Relaxed structures: amorphous Al54Si46 oxynitride with 11% N

A learned potential made each cell by melting and quenching, and DFT then relaxed it at 0 K.

A cell of the glass, with its volume free (Al21N7O57Si18), relaxed in r2SCAN+rVV10:
103
Lattice="10.7593 0 0 0 10.7593 0 0 0 10.7593" pbc="T T T"
O 1.605 8.771 0.071
O 9.697 8.518 0.319
O 4.535 8.56 0.267
O 2.795 0.278 0.4
O 8.658 1.168 0.496
O 3.54 2.642 0.475
Al 4.264 4.357 0.549
O 7.828 5.465 0.457
O 5.539 6.308 0.642
Si 4.048 7.067 0.711
Si 7.071 6.825 0.824
O 5.603 0.827 0.92
O 0.817 6.607 0.919
Si 0.384 8.226 0.926
O 7.312 9.863 0.94
Al 5.483 9.795 0.972
O 1.035 2.084 1.194
Si 0.668 3.677 1.163
Si 2.558 1.587 1.334
Al 8.404 4.075 1.431
Al 7.321 0.973 1.61
O 7.178 2.767 1.946
O 10.022 3.924 1.879
O 1.813 4.432 2.06
O 4.897 4.221 2.184
N 3.432 7.039 2.28
O 7.466 7.386 2.252
Al 1.888 6.126 2.426
O 0.361 8.775 2.415
O 5.269 9.37 2.693
O 2.958 1.269 2.842
Si 6.241 3.776 2.875
O 7.48 4.862 2.962
O 7.186 0.56 3.41
Al 4.532 7.778 3.492
O 0.745 6.547 3.813
Al 7.578 6.483 3.859
Al 10.505 8.143 3.857
Si 6.023 10.225 3.868
O 5.867 3.068 4.299
O 5.765 6.698 4.263
O 5.038 0.61 4.53
Al 3.286 0.97 4.496
O 8.996 7.458 4.484
O 3.543 8.573 4.599
O 9.759 4.653 4.787
O 6.606 9.14 4.843
Si 0.298 5.554 5.071
O 10.476 9.364 5.133
Al 6.691 1.637 5.182
O 0.693 1.895 5.193
O 1.526 4.541 5.316
O 3.183 2.544 5.434
O 2.224 10.597 5.46
Al 0.425 0.185 5.621
O 8.219 2.588 5.683
Al 4.71 3.434 5.669
N 7.424 5.405 5.661
Si 1.619 3.014 5.9
Si 8.61 4.25 5.891
Si 5.867 6.069 5.854
O 4.608 5.073 6.024
Si 3.167 9.225 5.994
Al 9.389 8.143 6.225
O 10.732 6.615 6.289
O 6.897 0.337 6.571
Al 6.302 9.196 6.577
O 5.7 2.421 6.66
N 4.501 9.871 6.732
O 5.689 7.332 6.843
O 2.229 8.248 6.812
O 10.013 0.519 6.948
O 7.897 8.321 7.12
Al 9.072 2.029 7.283
O 9.547 3.848 7.287
O 1.473 3.112 7.495
Al 0.939 7.481 7.564
O 10.402 8.644 7.69
Si 6.286 1.35 7.782
Al 6.801 7.448 8.34
Si 4.618 10.024 8.384
Al 10.176 10.224 8.409
N 7.651 1.958 8.511
O 6.915 5.745 8.639
O 5.966 9.086 8.61
Al 0.252 3.508 8.673
N 5.079 0.864 8.871
O 1.131 6.518 8.942
O 10.072 2.045 9.03
O 3.232 9.607 9.059
O 8.691 10.114 9.323
O 0.851 10.678 9.25
Al 7.077 4.518 9.783
Si 8.659 1.976 9.876
Si 2.085 10.092 10.046
O 5.59 3.599 10.247
N 0.783 4.25 10.277
Si 1.564 5.758 10.268
O 7.43 7.823 10.266
Al 4.965 1.885 10.385
O 8.411 3.496 10.399
N 3.228 5.79 10.626
Si 8.323 9.211 10.578

A cell of the glass, with its volume free (Al21N7O57Si18), relaxed in r2SCAN+rVV10:
103
Lattice="10.8288 0 0 0 10.8288 0 0 0 10.8288" pbc="T T T"
Al 5.155 3.815 0.016
O 4.805 6.727 0.021
O 2.223 0.216 0.148
N 6.611 4.879 0.449
Si 0.103 8.52 0.57
O 3.978 9.232 0.724
O 9.351 4.011 0.761
O 1.481 4.435 0.85
O 0.063 6.95 0.774
O 9.596 9.294 0.806
Si 6.114 6.435 0.937
O 7.147 7.605 1.018
O 7.157 10.504 1.121
O 0.511 1.925 1.297
O 7.227 2.509 1.34
Si 7.841 4.032 1.259
O 4.172 3.73 1.497
Al 8.017 9.042 1.507
Al 1.048 5.926 1.679
O 1.314 9.028 1.681
Al 10.694 3.444 1.758
O 2.705 6.604 1.85
Al 3.089 8.367 1.881
Si 6.901 0.989 1.965
Al 3.754 5.26 2.415
O 5.378 1.125 2.456
O 5.391 6.09 2.541
Al 4.404 2.487 2.804
O 7.897 4.87 2.833
O 0.115 4.999 2.801
O 7.995 0.886 3.206
O 8.364 8.641 3.184
O 2.867 1.951 3.343
O 9.628 3.04 3.27
Si 1.272 9.416 3.337
N 2.908 8.955 3.61
O 0.961 0.126 3.732
Al 6.366 5.09 3.726
O 5.423 3.599 3.775
O 2.872 4.729 3.812
Al 9.51 4.864 3.785
O 0.133 8.421 3.863
Si 8.601 2.062 4.084
Si 9.391 8.223 4.302
Si 2.102 1.094 4.436
O 9.359 6.558 4.585
O 7.56 2.905 4.932
O 5.368 9.541 5
Si 3.729 9.569 4.954
O 9.66 1.44 5.208
Si 3.211 4.835 5.379
N 3.055 0.198 5.469
O 1.409 2.191 5.534
O 9.925 4.375 5.517
O 6.444 5.156 5.527
O 3.941 6.255 5.526
Al 5.945 3.264 5.556
N 9.19 8.997 5.793
O 4.109 3.454 5.86
O 7.285 0.271 5.959
Al 10.613 2.805 5.982
Al 8.981 10.812 5.995
Al 9.748 5.977 6.256
O 3.47 8.799 6.447
Si 6.139 10.077 6.363
N 2.093 4.546 6.67
Al 2.674 2.764 6.752
Al 3.941 7.215 6.932
O 8.298 6.723 7.04
Al 6.746 5.83 7.146
O 6.821 8.783 7.144
O 6.084 2.436 7.21
O 0.252 6.499 7.189
Si 8.431 8.397 7.201
Al 3.029 10.544 7.312
O 5.066 10.753 7.396
O 9.596 0.349 7.575
O 1.263 9.823 7.65
O 10.525 2.79 7.695
Si 1.502 5.68 7.785
O 3.221 1.545 7.854
O 5.261 6.465 7.928
O 7.343 4.567 8.139
N 2.693 6.885 8.322
Si 6.998 3.06 8.445
Al 4.92 1.379 8.487
O 9.25 8.803 8.499
Si 9.781 1.659 8.579
Al 1.942 8.555 8.692
Al 10.563 10.017 8.688
O 8.259 2.185 8.918
O 3.325 9.602 9.026
O 1.132 4.929 9.172
Al 4.151 6.233 9.349
O 5.739 2.821 9.509
N 10.684 0.796 9.702
O 3.656 4.562 9.893
O 0.699 8.819 9.903
O 1.943 2.536 9.99
O 4.708 0.646 10.077
Si 2.044 4.096 10.198
Si 3.626 10.378 10.479
Si 1.072 1.334 10.743

A cell of the glass, with its volume free (Al21N7O57Si18), relaxed in r2SCAN+rVV10:
103
Lattice="10.7618 0 0 0 10.7618 0 0 0 10.7618" pbc="T T T"
O 8.457 7.947 0.098
Al 1.648 7.781 0.163
Al 4.316 1.401 0.324
O 7.328 1.427 0.273
Al 9.848 7.019 0.3
O 0.797 2.673 0.417
O 7.17 4.456 0.399
Si 10.083 1.887 0.591
O 3.998 9.973 0.672
O 4.529 5.5 0.992
N 9.621 5.481 1.169
O 9.131 2.927 1.325
Si 1.924 3.542 1.401
Si 8.419 4.382 1.413
O 0.471 7.442 1.444
O 7.193 9.835 1.444
O 3.211 2.538 1.71
O 10.393 0.817 1.8
Al 6.901 0.972 1.844
O 3.075 7.754 1.771
O 5.186 1.298 1.92
Si 3.973 9.086 1.981
O 5.422 8.159 2.245
Al 0.191 5.922 2.271
Al 4.371 6.595 2.268
O 1.646 4.891 2.412
Si 6.894 8.783 2.713
O 1.034 2.736 3.026
O 7.938 4.445 3.021
O 7.946 7.643 2.95
Si 0.282 1.279 3.232
O 7.413 1.842 3.236
Al 4.25 2.276 3.192
O 3.809 9.881 3.311
O 1.204 0.104 3.77
O 5.587 3.606 3.751
Si 7.247 3.278 3.924
O 10.465 6.174 3.949
N 4.368 6.2 4.037
O 6.702 9.785 3.956
O 3.318 3.682 4.193
Al 1.617 4.144 4.226
Al 8.923 7.04 4.236
Al 2.455 9.913 4.345
O 9.921 1.497 4.384
O 2.163 8.138 4.439
O 4.103 1.284 4.633
Si 4.59 4.614 4.659
O 9.964 8.339 4.973
O 1.937 5.847 5.126
Si 3.206 6.92 5.054
Al 0.688 7.262 5.113
O 7.492 3.394 5.502
Si 6.882 10.177 5.529
O 7.782 0.73 5.635
O 0.856 3.526 5.636
O 7.979 6.468 5.565
Si 9.301 1.236 5.822
Si 4.162 0.61 6.069
O 2.896 10.236 6.066
O 4.864 4.751 6.225
O 5.457 10.374 6.22
O 7.69 9.008 6.303
O 3.663 7.531 6.476
Al 10.022 8.989 6.629
O 9.98 0.013 6.74
Si 7.714 7.431 6.822
N 0.881 8.022 6.941
N 9.553 2.501 6.996
Si 0.125 3.646 7.029
Al 7.712 3.083 7.233
Al 2.584 8.764 7.168
O 4.192 1.591 7.33
O 10.598 5.139 7.556
Al 5.596 5.504 7.617
O 6.398 7.034 7.598
O 9.154 7.655 7.645
Al 10.746 6.811 8.065
Al 10.541 1.225 8.199
O 0.969 2.763 8.213
O 6.862 4.353 8.19
N 7.171 1.715 8.3
O 1.059 0.052 8.383
Al 5.394 1.613 8.599
O 3.222 9.484 8.735
O 4.783 5.261 9.216
O 7.907 10.143 9.531
Si 7.973 1.034 9.616
Si 2.057 10.468 9.556
O 5.149 0.333 9.726
Al 1.894 2.82 9.693
O 0.256 7.133 9.741
N 9.655 1.397 9.797
Al 4.65 9.458 9.845
Al 6.121 4.107 9.868
O 4.988 2.746 9.975
O 2.684 1.189 10.058
O 2.951 6.949 10.065
O 5.97 8.437 10.182
Si 3.613 5.508 10.393
N 2.477 4.262 10.604
Si 7.396 9.057 10.583
O 1.515 9.511 10.692

A cell of the glass, with its volume free (Al21N7O55Si17), relaxed in r2SCAN+rVV10:
100
Lattice="10.4652 0 0 0 10.4652 0 0 0 10.4652" pbc="T T T"
Al 0.392 6.155 0.03
Si 4.579 0.889 0.121
N 4.398 7.865 0.054
O 9.462 0.456 0.247
O 5.13 5.024 0.18
O 7.201 6.558 0.284
O 3.179 1.462 0.536
Al 2.364 2.964 0.504
N 7.74 9.042 0.622
O 0.59 2.709 0.661
Si 8.418 7.486 0.791
O 7.358 3.977 0.959
O 5.192 10.232 1.135
Si 6.628 2.521 1.244
Al 9.97 3.967 1.365
O 3.22 6.131 1.377
Si 3.598 7.818 1.514
O 0.655 5.344 1.623
O 2.181 8.577 1.733
N 7.71 1.544 1.94
O 2.972 3.802 1.932
Al 4.56 4.641 1.89
Al 8.725 0.009 2.018
O 5.418 3.013 2.315
O 8.772 6.829 2.269
O 9.925 9.108 2.464
Al 2.01 5.089 2.724
N 4.576 8.089 2.918
Al 5.205 9.782 2.883
O 9.312 3.687 2.998
Al 1.275 9.15 3.093
O 5.148 5.464 3.322
Si 9.501 7.773 3.36
O 1.376 0.391 3.578
Al 8.317 2.155 3.568
O 6.816 9.829 3.57
O 9.276 0.677 3.696
O 2.736 6.29 3.795
O 4.338 0.6 3.866
Al 5.098 2.259 3.907
Si 4.374 6.741 3.916
O 0.51 7.555 4.001
N 1.333 4.061 4.201
O 6.772 2.044 4.532
Si 10.132 4.044 4.464
O 8.412 8.076 4.491
O 2.399 8.985 4.653
Al 2.787 0.253 4.783
Al 0.201 1.096 4.766
O 3.936 3.146 4.817
Si 7.32 9.158 4.934
O 9.621 2.614 5.148
O 9.587 5.413 5.09
Al 2.106 7.328 5.079
Si 2.399 3.302 5.303
O 1.832 1.752 5.489
O 4.107 7.046 5.52
O 6.161 8.551 5.901
Al 7.064 1.562 6.209
N 7.984 10.241 6.224
O 0.23 10.347 6.287
Al 10.017 6.291 6.539
O 6.369 5.836 6.623
O 1.402 6.705 6.622
O 3.148 10.463 6.731
O 2.435 4.005 6.806
O 9.45 7.913 6.788
O 5.662 0.608 6.901
O 6.946 3.114 6.873
Al 5.259 7.161 6.924
Si 9.412 9.497 6.91
Al 6.602 9.572 7.429
Si 6.379 4.482 7.479
Al 1.527 10.374 7.622
Si 4.247 0.701 7.694
O 9.837 5.139 7.793
O 3.78 2.15 8.018
O 4.834 4.395 8.006
Si 3.394 3.695 8.082
O 3.723 6.754 8.07
Si 2.146 7.229 8.051
O 1.749 8.749 8.147
O 5.95 8.204 8.309
O 9.45 9.776 8.513
O 1.242 1.104 8.789
Si 9.021 4.237 8.827
O 9.303 2.657 8.878
N 7.355 4.656 8.871
O 7.059 10.297 9.048
O 4.471 0.008 9.166
O 1.783 6.447 9.464
O 2.779 4.021 9.559
Al 10.43 1.661 9.771
Si 8.468 9.963 9.812
Al 3.753 6.228 9.973
Al 5.826 8.864 10.056
O 9.637 4.805 10.284
O 5.741 2.036 10.417
Si 6.757 5.073 10.368
O 9.774 7.471 10.39

A cell of the glass, with its volume free (Al21N7O57Si18), relaxed in r2SCAN+rVV10:
103
Lattice="10.7635 0 0 0 10.7635 0 0 0 10.7635" pbc="T T T"
O 6.166 2.888 0.204
Al 3.404 4.163 0.514
O 6.74 6.054 0.747
O 2.262 7.841 0.757
Al 7.028 1.648 1.018
Al 7.328 9.547 0.99
Al 2.922 0.949 1.116
Si 9.432 3.477 1.123
N 0.345 3.262 1.262
Si 9.943 8.432 1.344
O 8.97 9.679 1.335
O 4.303 10.712 1.307
O 2.876 2.726 1.39
Al 5.156 6.558 1.645
O 9.031 7.077 1.585
O 8.72 2.05 1.834
O 4.142 5.07 1.807
O 8.592 4.559 2.025
Si 7.862 6.009 1.978
Si 1.422 2.606 2.42
O 0.361 8.627 2.358
O 6.342 1.136 2.507
Al 1.95 7.914 2.533
O 6.327 9.348 2.47
O 4.19 7.651 2.64
Si 5.277 10.705 2.606
O 1.942 0.947 2.653
O 1.647 6.276 2.957
Al 2.973 5.257 3.227
N 6.743 6.449 3.213
Si 9.328 1.605 3.388
O 9.736 0.07 3.555
O 0.004 2.391 3.567
O 1.981 3.727 3.561
Al 6.848 8.229 3.867
O 4.401 10.683 3.914
O 2.522 8.891 4.014
Al 2.645 10.682 4.054
O 8.471 8.603 4.197
Al 3.924 7.749 4.396
O 8.368 2.027 4.603
N 3.97 5.824 4.643
Al 0.495 3.759 4.651
Si 9.416 9.755 4.74
O 9.66 4.402 4.908
Al 5.927 5.995 4.862
N 5.679 7.96 5.324
O 2.242 0.976 5.37
O 0.008 9.207 5.436
O 10.287 6.664 5.743
O 8.652 10.563 5.92
Si 8.466 1.391 6.13
Al 3.951 4.743 6.144
Si 9.321 5.447 6.055
O 1.105 3.653 6.227
O 5.71 4.83 6.185
O 7.807 5.92 6.212
O 4.58 0.667 6.437
Si 0.205 7.938 6.411
O 1.755 7.591 6.53
Si 3.169 1.433 6.581
O 7.036 1.583 6.831
O 3.542 3.046 6.799
O 9.649 2.008 7.004
Si 5.584 8.369 7.064
O 3.975 8.211 7.287
Si 5.833 0.675 7.43
Al 0.001 3.215 7.458
O 9.648 4.717 7.627
Al 6.712 5.438 7.552
N 3.199 5.478 7.609
Si 2.833 7.084 7.622
N 6.257 9.814 7.77
O 10.272 8.043 7.88
O 2.529 1.081 8.022
O 6.093 7.095 8.053
Al 2.783 3.871 8.294
O 6.273 4.149 8.636
O 5.467 1.534 8.785
O 1.144 3.375 8.827
O 0.932 9.961 8.754
O 7.944 6.025 9.085
O 2.303 7.439 9.134
Si 10.356 9.146 9.074
O 9.067 10.058 9.064
Si 2.249 0.009 9.212
Al 7.368 9.933 9.246
Si 9.249 5.116 9.269
Si 5.575 3.003 9.471
O 3.5 9.813 9.549
O 3.965 3.509 9.696
O 10.665 5.784 9.802
Al 6.525 6.941 9.907
N 9.33 3.729 10.217
Al 3.462 8.265 10.303
O 7.132 8.53 10.328
Al 0.583 4.055 10.374
Al 1.261 6.788 10.425
O 1.893 0.824 10.541
O 10.578 8.258 10.511
O 7.073 0.227 10.739
O 2.04 5.106 10.703
O 4.837 7.221 10.651

A cell of the glass, with its volume free (Al21N7O57Si18), relaxed in r2SCAN+rVV10:
103
Lattice="10.72 0 0 0 10.72 0 0 0 10.72" pbc="T T T"
O 5.613 3.114 0.011
Si 5.505 1.52 0.103
O 8.933 6.838 0.209
Al 10.165 9.822 0.28
O 0.55 8.427 0.525
O 2.998 7.582 0.643
O 1.573 1.335 0.727
Al 8.369 1.677 0.786
N 6.82 0.871 0.946
O 0.845 6.086 0.852
O 4.204 1.068 1.026
O 9.799 0.73 1.072
N 5.364 6.362 1.063
Si 1.68 4.534 1.242
Al 4.253 9.982 1.332
Al 10.074 7.248 1.404
O 0.071 3.826 1.522
O 7.545 4.653 1.591
Al 0.197 1.988 1.691
Si 3.799 6.763 1.794
O 9.502 8.953 1.965
O 2.899 5.386 2.062
Al 2.781 1.369 2.228
O 2.337 3.22 2.153
Si 6.205 5.44 2.244
O 8.745 2.552 2.387
Al 9.252 4.355 2.431
Al 6.666 0.166 2.569
O 5.504 9.624 2.596
O 3.056 10.257 2.619
O 9.425 6.274 2.808
O 5.238 4.398 2.978
O 0.944 1.39 3.188
Al 3.553 4.001 3.279
N 3.736 7.481 3.291
O 8.255 0.086 3.383
O 6.841 6.404 3.38
Si 9.213 9.481 3.483
O 3.761 2.122 3.641
Al 4.211 9.188 3.797
O 6.307 1.397 3.868
Al 8.1 1.987 4.034
Si 8.286 6.758 3.963
O 9.569 4.144 4.147
O 8.394 8.324 4.243
N 10.552 9.866 4.432
Si 0.236 0.801 4.488
Si 4.831 1.455 4.662
O 3.19 4.99 4.769
Al 3.956 6.728 4.948
O 9.653 1.711 4.98
O 4.394 10.627 4.999
O 7.423 3.367 5.172
O 4.911 8.257 5.322
O 8.397 6.014 5.397
Si 8.703 4.42 5.468
O 1.213 3.287 5.923
O 0.94 0.644 5.981
O 4.917 2.308 5.983
Si 0.298 9.774 6.119
Al 2.061 4.74 6.167
Al 5.082 9.623 6.396
Al 10.564 2.475 6.49
Al 6.129 3.403 6.48
O 1.433 8.75 6.484
O 0.807 5.978 6.704
O 3.288 6.623 6.651
O 5.534 4.948 6.834
O 6.445 10.632 6.838
N 9.293 3.992 6.99
O 9.76 9.807 7.128
Al 1.8 7.325 7.357
O 9.824 1.597 7.827
O 6.995 2.439 7.763
Al 10.188 5.466 7.786
Al 4.272 5.597 7.788
O 2.837 4.447 7.884
O 4.233 9.359 7.86
Si 6.628 0.815 8.15
O 9.199 6.78 8.328
Al 8.668 2.823 8.369
Si 9.581 10.659 8.523
O 8.038 0.464 8.901
O 1.816 2.222 8.924
O 0.309 4.394 8.901
Si 1.807 3.836 9.039
O 1.611 7.214 9.077
N 5.325 0.805 9.232
O 4.53 6.517 9.192
Si 4.287 10.124 9.26
N 0.164 0.058 9.567
O 6.814 5.323 9.638
Si 8.511 7.576 9.558
O 6.881 7.794 9.609
O 2.78 10.593 9.63
O 9.12 9.13 9.664
Si 1.566 0.892 9.829
Si 5.865 6.581 10.074
O 8.423 2.95 10.18
O 2.336 4.263 10.499
O 4.739 9.293 10.569
Al 7.065 4.029 10.667
Si 1.589 7.325 10.655
